Relaxed structures: Cmc21 Mg2PN3(100) on R-3 ZnSnF6(11-20)

3 cells of Mg2PN3(100) on 2 of ZnSnF6(11-20), with [011] along [2-201]; the film is strained by +2.4% and −0.5% in the plane and −0.6% along its normal. The learned potential PET-MAD placed the film on the substrate, for up to three pairs of terminations. DFT then relaxed up to 6 Å on each side of the interface, with the rest of the substrate held and the rest of the film rigid, and the same atoms of each slab alone.

The interface (96 F, 48 Mg, 72 N, 24 P, 16 Sn and 16 Zn atoms), relaxed in r2SCAN+rVV10:
272
Lattice="0.9266 7.3637 0 -10.9695 0 0 0 0 53.76" pbc="T T F"
F -8.329 7.104 7.228
F -2.844 7.104 7.228
F -5.605 6.766 8.112
F -0.12 6.766 8.112
F -7.996 1.997 8.291
F -2.511 1.997 8.291
Sn -7.284 7.358 8.789
Sn -1.799 7.358 8.789
Zn -7.654 3.557 9.264
Zn -2.169 3.557 9.264
F -7.655 5.417 9.439
F -2.171 5.417 9.439
F -9.8 0.506 9.892
F -4.315 0.506 9.892
F -5.843 3.164 9.872
F -0.359 3.164 9.872
F -7.216 0.467 10.492
F -1.732 0.467 10.492
F -8.764 3.103 10.805
F -3.279 3.103 10.805
F -10.237 5.457 10.804
F -4.752 5.457 10.804
Zn -5.498 0.005 11.413
Zn -0.013 0.005 11.413
Sn -10.483 3.679 11.602
Sn -4.998 3.679 11.602
F -5.299 1.848 12.247
F 0.186 1.848 12.247
F -6.745 4.214 12.355
F -1.261 4.214 12.355
F -8.369 6.84 12.444
F -2.885 6.84 12.444
F -5.643 6.837 13.084
F -0.158 6.837 13.084
F -9.514 4.231 13.218
F -4.029 4.231 13.218
F -8.002 1.823 13.288
F -2.517 1.823 13.288
Sn -8.227 0 14.027
Sn -2.742 0 14.027
Zn -7.764 3.682 14.027
Zn -2.279 3.682 14.027
F -7.526 5.541 14.766
F -2.041 5.541 14.766
F -9.919 0.547 14.897
F -4.434 0.547 14.897
F -6.04 3.14 14.918
F -0.555 3.14 14.918
F -7.209 0.542 15.636
F -1.724 0.542 15.636
F -8.814 3.135 15.657
F -3.329 3.135 15.657
F -4.796 5.504 15.788
F 0.689 5.504 15.788
Zn -5.485 0 16.527
Zn 0 0 16.527
Sn -5.021 3.682 16.527
Sn 0.463 3.682 16.527
F -10.732 1.859 17.266
F -5.247 1.859 17.266
F -6.714 4.229 17.397
F -1.229 4.229 17.397
F -8.319 6.822 17.418
F -2.834 6.822 17.418
F -9.488 4.223 18.136
F -4.003 4.223 18.136
F -5.609 6.817 18.157
F -0.124 6.817 18.157
F -8.002 1.823 18.288
F -2.517 1.823 18.288
Sn -8.227 0 19.027
Sn -2.742 0 19.027
Zn -7.764 3.682 19.027
Zn -2.279 3.682 19.027
F -7.526 5.541 19.766
F -2.041 5.541 19.766
F -9.919 0.547 19.897
F -4.434 0.547 19.897
F -6.04 3.14 19.918
F -0.555 3.14 19.918
F -7.209 0.542 20.636
F -1.724 0.542 20.636
F -8.814 3.135 20.657
F -3.329 3.135 20.657
F -4.796 5.504 20.788
F 0.689 5.504 20.788
Zn -5.485 0 21.527
Zn 0 0 21.527
Sn -5.021 3.682 21.527
Sn 0.463 3.682 21.527
F -10.635 1.82 22.234
F -5.159 1.838 22.236
F -2.797 6.949 22.424
F -1.149 4.193 22.499
F -6.655 4.047 22.554
F -9.357 4.194 23.031
F -3.944 4.22 23.086
F -5.683 6.812 23.109
F -0.057 6.832 23.116
F -2.401 1.898 23.29
F -8.374 7.21 23.792
Sn -2.688 0.106 24.017
F -7.453 1.705 24.063
Zn -2.334 3.748 24.157
Zn -8.03 3.554 24.366
F -2.113 5.66 24.607
Sn -6.551 7.183 24.848
F -7.271 5.232 24.963
F -4.148 0.825 25.103
F -0.927 2.952 25.251
F -4.908 5.934 25.327
Zn -9.649 6.846 25.293
F -10.186 5.061 25.356
F -1.358 0.301 25.475
F -9.287 2.752 25.631
F -3.565 3.784 25.768
F -6.461 0.881 26.238
F -8.003 7.34 26.259
F -5.944 3.468 26.93
Sn 0.153 3.485 26.858
F -1.18 4.994 26.853
Sn -4.521 4.912 27.073
Zn -4.548 0.985 27.162
F -2.825 1.872 27.224
F -10.753 1.511 27.264
F -3.091 6.378 27.267
F -5.966 6.165 27.533
F -9.205 4.419 27.556
Mg -1.634 5.717 28.626
Mg -9.873 0.732 28.809
Mg -6.203 2.926 28.802
Mg -7.091 0.164 28.911
Mg -2.664 2.729 28.87
N -0.781 3.671 28.949
N -5.102 1.149 29.032
N -4.167 4.247 28.983
N -8.108 1.951 29.092
Mg -9.666 5.335 29.123
N -0.031 6.841 29.082
N -7.963 6.37 29.324
P -4.232 0.642 30.332
N -2.651 1.266 30.333
N -3.011 6.328 30.274
P -1.214 0.324 30.402
P -0.182 3.142 30.417
N -7.016 3.952 30.437
P -4.272 5.223 30.374
N 0.013 1.496 30.469
P -8.247 2.784 30.452
N -9.616 3.768 30.544
P -7.233 5.629 30.522
N -5.627 6.161 30.459
N -4.888 1.154 31.732
N -1.021 3.67 31.69
N -4.091 4.306 31.687
N -8.045 1.903 31.808
N -0.165 6.836 31.788
Mg -1.867 5.548 31.937
N -7.878 6.097 31.931
Mg -6.814 0.221 32.017
Mg -9.747 0.611 31.985
Mg -2.87 2.628 31.965
Mg -5.857 3.041 31.964
Mg -9.81 5.208 32.074
Mg -0.351 3.059 33.63
Mg -4.352 5.109 33.644
Mg -1.314 0.227 33.685
Mg -4.301 0.588 33.663
Mg -8.329 2.679 33.686
Mg -7.297 5.496 33.743
N -10.381 1.172 33.894
N -2.581 1.878 33.892
N -6.416 3.627 33.894
N -9.585 4.332 33.892
N -2.45 6.081 33.894
N -5.62 6.787 33.892
P -6.697 0.296 35.247
P -9.658 0.648 35.247
N -8.082 1.257 35.248
N -5.446 1.436 35.246
P -2.732 2.75 35.247
P -5.693 3.103 35.247
N -4.117 3.712 35.248
N -1.48 3.89 35.246
P -9.736 5.205 35.247
P -1.728 5.558 35.247
N -0.152 6.166 35.248
N -8.485 6.345 35.246
N -10.381 1.171 36.599
N -2.58 1.879 36.602
N -6.416 3.625 36.599
N -9.585 4.333 36.602
N -2.45 6.08 36.599
N -5.619 6.788 36.602
Mg -1.311 0.22 36.821
Mg -4.29 0.596 36.821
Mg -8.315 2.675 36.821
Mg -0.325 3.051 36.821
Mg -4.35 5.129 36.821
Mg -7.329 5.505 36.821
Mg -6.796 0.22 38.495
Mg -9.775 0.595 38.493
Mg -2.831 2.674 38.495
Mg -5.809 3.05 38.493
Mg -9.835 5.129 38.495
Mg -1.844 5.504 38.493
N -4.896 1.172 38.716
N -8.066 1.878 38.714
N -0.931 3.627 38.716
N -4.101 4.332 38.714
N -7.935 6.081 38.716
N -0.135 6.787 38.714
P -1.212 0.296 40.068
P -4.174 0.648 40.068
N -2.598 1.257 40.069
N 0.039 1.436 40.067
P -8.217 2.75 40.068
P -0.208 3.103 40.068
N -9.602 3.712 40.069
N -6.965 3.89 40.067
P -4.251 5.205 40.068
P -7.212 5.558 40.068
N -5.636 6.166 40.069
N -3 6.345 40.067
N -4.896 1.171 41.421
N -8.065 1.879 41.424
N -0.931 3.625 41.421
N -4.1 4.333 41.424
N -7.935 6.08 41.421
N -0.135 6.788 41.424
Mg -6.796 0.22 41.642
Mg -9.775 0.596 41.642
Mg -2.83 2.675 41.642
Mg -5.809 3.051 41.642
Mg -9.834 5.129 41.642
Mg -1.844 5.505 41.642
Mg -1.314 0.211 43.313
Mg -4.295 0.598 43.308
Mg -8.318 2.666 43.313
Mg -0.33 3.052 43.308
Mg -4.352 5.12 43.313
Mg -7.334 5.507 43.308
N -10.371 1.179 43.535
N -2.578 1.876 43.532
N -6.405 3.633 43.535
N -9.582 4.331 43.532
N -2.44 6.088 43.535
N -5.617 6.785 43.532
P -6.689 0.275 44.916
P -9.67 0.663 44.917
N -8.077 1.249 44.896
N -5.454 1.44 44.895
P -2.723 2.73 44.916
P -5.705 3.117 44.917
N -4.112 3.704 44.896
N -1.488 3.894 44.895
P -9.727 5.184 44.916
P -1.739 5.572 44.917
N -0.146 6.158 44.896
N -8.492 6.349 44.895
N -10.37 1.207 46.271
N -2.548 1.858 46.267
N -6.404 3.661 46.271
N -9.552 4.313 46.267
N -2.439 6.116 46.271
N -5.587 6.767 46.267
Mg -1.282 0.249 46.37
Mg -4.242 0.601 46.367
Mg -8.287 2.704 46.37
Mg -0.277 3.056 46.367
Mg -4.321 5.158 46.37
Mg -7.281 5.51 46.367

The strained slab of Cmc21 Mg2PN3(100) alone (48 Mg, 72 N and 24 P atoms), relaxed in r2SCAN+rVV10:
144
Lattice="0.9266 7.3637 0 -10.9695 0 0 0 0 30.72" pbc="T T F"
Mg -6.842 0.215 6.652
Mg -9.8 0.562 6.654
N -4.957 1.163 6.736
N -8.111 1.826 6.738
Mg -2.876 2.67 6.652
Mg -5.833 3.017 6.654
N -0.991 3.618 6.736
N -4.144 4.281 6.737
Mg -9.881 5.124 6.652
Mg -1.869 5.471 6.653
N -7.996 6.072 6.737
N -0.179 6.736 6.738
P -1.28 0.243 8.095
P -4.256 0.62 8.094
N -2.668 1.212 8.117
N -0.042 1.399 8.118
P -8.284 2.697 8.094
P -0.29 3.074 8.094
N -9.672 3.667 8.117
N -7.046 3.854 8.117
P -4.319 5.152 8.094
P -7.295 5.529 8.094
N -5.707 6.121 8.116
N -3.08 6.309 8.118
N -4.958 1.137 9.472
N -8.135 1.838 9.472
N -0.993 3.592 9.472
N -4.17 4.292 9.472
N -7.997 6.046 9.472
N -0.205 6.747 9.472
Mg -6.872 0.168 9.706
Mg -9.856 0.556 9.707
Mg -2.907 2.623 9.706
Mg -5.891 3.011 9.707
Mg -9.911 5.078 9.706
Mg -1.925 5.466 9.707
Mg -1.387 0.173 11.373
Mg -4.364 0.553 11.372
Mg -8.391 2.628 11.373
Mg -0.399 3.008 11.372
Mg -4.426 5.082 11.373
Mg -7.403 5.462 11.372
N -10.452 1.13 11.598
N -2.652 1.836 11.596
N -6.487 3.585 11.598
N -9.656 4.291 11.596
N -2.521 6.04 11.598
N -5.691 6.745 11.596
N -5.517 1.394 12.949
N -1.551 3.849 12.949
N -8.556 6.304 12.949
P -6.768 0.254 12.95
P -9.729 0.607 12.95
N -8.153 1.216 12.951
P -2.803 2.709 12.95
P -5.764 3.062 12.95
N -4.188 3.67 12.951
P -9.807 5.163 12.95
P -1.799 5.516 12.95
N -0.223 6.125 12.951
N -10.452 1.129 14.303
N -2.651 1.837 14.306
N -6.487 3.584 14.303
N -9.656 4.292 14.306
N -2.521 6.038 14.303
N -5.69 6.746 14.306
Mg -1.382 0.179 14.524
Mg -4.361 0.555 14.525
Mg -8.386 2.633 14.524
Mg -0.396 3.009 14.525
Mg -4.421 5.088 14.524
Mg -7.4 5.464 14.525
Mg -6.867 0.178 16.199
Mg -9.846 0.554 16.197
Mg -2.902 2.633 16.199
Mg -5.88 3.008 16.197
Mg -9.906 5.087 16.199
Mg -1.915 5.463 16.197
N -4.967 1.13 16.419
N -8.137 1.836 16.417
N -1.002 3.585 16.419
N -4.172 4.291 16.417
N -8.006 6.04 16.419
N -0.206 6.745 16.417
P -1.284 0.254 17.772
P -4.245 0.607 17.771
N -2.669 1.216 17.773
N -0.032 1.394 17.771
P -8.288 2.709 17.772
P -0.279 3.062 17.771
N -9.673 3.67 17.773
N -7.036 3.849 17.771
P -4.322 5.163 17.772
P -7.283 5.516 17.771
N -5.707 6.125 17.773
N -3.071 6.304 17.771
N -4.967 1.129 19.124
N -8.136 1.837 19.127
N -1.002 3.584 19.124
N -4.171 4.292 19.127
N -8.006 6.038 19.124
N -0.206 6.746 19.127
Mg -6.867 0.179 19.346
Mg -9.846 0.555 19.346
Mg -2.901 2.633 19.346
Mg -5.88 3.009 19.346
Mg -9.905 5.088 19.346
Mg -1.915 5.464 19.346
Mg -1.385 0.17 21.016
Mg -4.366 0.556 21.012
Mg -8.389 2.624 21.016
Mg -0.401 3.011 21.012
Mg -4.423 5.079 21.016
Mg -7.405 5.465 21.012
N -10.441 1.137 21.238
N -2.649 1.835 21.235
N -6.476 3.592 21.238
N -9.653 4.289 21.235
N -2.511 6.046 21.238
N -5.688 6.744 21.235
P -6.76 0.234 22.62
P -9.741 0.621 22.621
N -8.148 1.208 22.599
N -5.525 1.398 22.598
P -2.794 2.688 22.62
P -5.776 3.076 22.621
N -4.183 3.662 22.599
N -1.559 3.853 22.598
P -9.798 5.143 22.62
P -1.81 5.53 22.621
N -0.217 6.117 22.599
N -8.564 6.308 22.598
N -10.441 1.165 23.974
N -2.619 1.817 23.971
N -6.475 3.62 23.974
N -9.623 4.271 23.971
N -2.51 6.074 23.974
N -5.658 6.726 23.971
Mg -1.353 0.207 24.073
Mg -4.314 0.56 24.07
Mg -8.358 2.662 24.073
Mg -0.348 3.014 24.07
Mg -4.392 5.117 24.073
Mg -7.352 5.469 24.07
